Relaxed structures: Pm-3m CsCl(110) on Cmc21 BaMgF4(010)

1 cell of CsCl(110) on 1 of BaMgF4(010), with [001] along [100]; the film is strained by +0.4% and −0.4% in the plane and +0.0% along its normal. The learned potential PET-MAD placed the film on the substrate, for up to three pairs of terminations. DFT then relaxed up to 6 Å on each side of the interface, with the rest of the substrate held and the rest of the film rigid, and the same atoms of each slab alone.

The interface (6 Ba, 7 Cl, 7 Cs, 24 F and 6 Mg atoms), relaxed in r2SCAN+rVV10:
50
Lattice="4.1085 0 0 0 5.7646 0 0 0 53.76" pbc="T T F"
F 2.054 4.315 7.037
F 2.054 1.431 7.412
Ba 4.106 2.891 7.901
Mg 2.055 5.606 8.478
F 0 5.572 8.648
F 2.054 3.886 9.558
F 2.054 0.961 10.11
F 0.001 2.664 10.939
Mg 2.055 2.69 11.082
Ba 0 5.752 11.909
F 2.054 4.199 12.268
F 2.054 1.515 12.636
F 0 4.397 14.158
F 0 1.317 14.526
Ba 2.054 2.869 14.885
Mg 0 5.569 15.711
F 2.054 5.54 15.835
F 0 3.819 16.641
F 0 0.937 17.276
F 2.054 2.657 18.082
Mg 0 2.687 18.206
Ba 2.054 5.752 19.032
F 0 4.199 19.39
F 0 1.515 19.759
F 2.054 4.397 21.281
F 2.054 1.317 21.649
Ba 0 2.867 22.019
Mg 2.054 5.571 22.84
F 0 5.539 22.96
F 2.054 3.827 23.794
F 2.055 0.969 24.386
F 0.001 2.678 25.273
Mg 2.055 2.699 25.388
Ba 0.001 5.752 26.143
F 2.055 4.229 26.555
F 2.055 1.474 26.887
Cl 0.003 5.721 29.296
Cs 2.057 2.881 29.363
Cl 0.005 2.849 32.225
Cs 2.06 5.735 32.208
Cs 2.059 2.849 35.104
Cl 0.005 5.731 35.104
Cl 0.005 2.849 37.999
Cs 2.059 5.731 37.999
Cs 2.059 2.849 40.893
Cl 0.005 5.731 40.893
Cl 0.003 2.85 43.826
Cs 2.067 5.738 43.806
Cs 2.064 2.849 46.695
Cl 0.006 5.728 46.675

The strained slab of Pm-3m CsCl(110) alone (7 Cl and 7 Cs atoms), relaxed in r2SCAN+rVV10:
14
Lattice="4.1085 0 0 0 5.7646 0 0 0 30.72" pbc="T T F"
Cs 2.068 2.83 6.662
Cl 0.009 5.71 6.686
Cl 0.01 2.829 9.536
Cs 2.065 5.712 9.558
Cs 2.065 2.83 12.467
Cl 0.011 5.713 12.467
Cl 0.011 2.83 15.362
Cs 2.065 5.713 15.362
Cs 2.065 2.83 18.256
Cl 0.011 5.713 18.256
Cl 0.009 2.831 21.189
Cs 2.073 5.719 21.169
Cl 0.012 5.709 24.038
Cs 2.069 2.83 24.058
